Relaxed crystal structures

ScHfAu2 (Fm-3m), relaxed in r2SCAN:
{"group": "Fm-3m", "cell": {"a": 6.768}, "sites": [["Au", "8c", 0.25, 0.25, 0.25], ["Hf", "4a", 0, 0, 0], ["Sc", "4b", 0.5, 0.5, 0.5]]}

ErTmAu2 (Fm-3m), relaxed in r2SCAN:
{"group": "Fm-3m", "cell": {"a": 7.058}, "sites": [["Au", "8c", 0.25, 0.25, 0.25], ["Tm", "4a", 0, 0, 0], ["Er", "4b", 0.5, 0.5, 0.5]]}

ScMgAu2 (Fm-3m), relaxed in r2SCAN:
{"group": "Fm-3m", "cell": {"a": 6.649}, "sites": [["Au", "8c", 0.25, 0.25, 0.25], ["Mg", "4a", 0, 0, 0], ["Sc", "4b", 0.5, 0.5, 0.5]]}

TmMgAu2 (Fm-3m), relaxed in r2SCAN:
{"group": "Fm-3m", "cell": {"a": 6.815}, "sites": [["Au", "8c", 0.25, 0.25, 0.25], ["Mg", "4a", 0, 0, 0], ["Tm", "4b", 0.5, 0.5, 0.5]]}

CaTmAu2 (Fm-3m), relaxed in r2SCAN:
{"group": "Fm-3m", "cell": {"a": 7.09}, "sites": [["Au", "8c", 0.25, 0.25, 0.25], ["Ca", "4a", 0, 0, 0], ["Tm", "4b", 0.5, 0.5, 0.5]]}

CaTmAu2 (Fm-3m), relaxed in MS2:
{"group": "Fm-3m", "cell": {"a": 7.055}, "sites": [["Au", "8c", 0.25, 0.25, 0.25], ["Ca", "4a", 0, 0, 0], ["Tm", "4b", 0.5, 0.5, 0.5]]}

ScAu2Zn (Fm-3m), relaxed in r2SCAN:
{"group": "Fm-3m", "cell": {"a": 6.526}, "sites": [["Au", "8c", 0.25, 0.25, 0.25], ["Zn", "4a", 0, 0, 0], ["Sc", "4b", 0.5, 0.5, 0.5]]}

TmAu2Cd (Fm-3m), relaxed in r2SCAN:
{"group": "Fm-3m", "cell": {"a": 6.851}, "sites": [["Au", "8c", 0.25, 0.25, 0.25], ["Cd", "4a", 0, 0, 0], ["Tm", "4b", 0.5, 0.5, 0.5]]}

TmAu2In (Fm-3m), relaxed in r2SCAN:
{"group": "Fm-3m", "cell": {"a": 6.879}, "sites": [["Au", "8c", 0.25, 0.25, 0.25], ["Tm", "4a", 0, 0, 0], ["In", "4b", 0.5, 0.5, 0.5]]}

ErTmAu2 (Amm2), relaxed in r2SCAN:
{"group": "Amm2", "cell": {"a": 4.594, "b": 3.656, "c": 10.797}, "sites": [["Er", "2a", 0, 0, 0.138], ["Au", "2a", 0, 0, 0.4101], ["Tm", "2b", 0.5, 0, 0.8605], ["Au", "2b", 0.5, 0, 0.588]]}

ErTmAu2 (P21/m), relaxed in r2SCAN:
{"group": "P2_1/m", "cell": {"a": 7.042, "b": 4.65, "c": 5.55, "beta": 90.51}, "sites": [["Er", "2e", 0.1886, 0.25, 0.1544], ["Tm", "2e", 0.6873, 0.25, 0.3469], ["Au", "2e", 0.0418, 0.25, 0.6594], ["Au", "2e", 0.5395, 0.25, 0.8389]]}
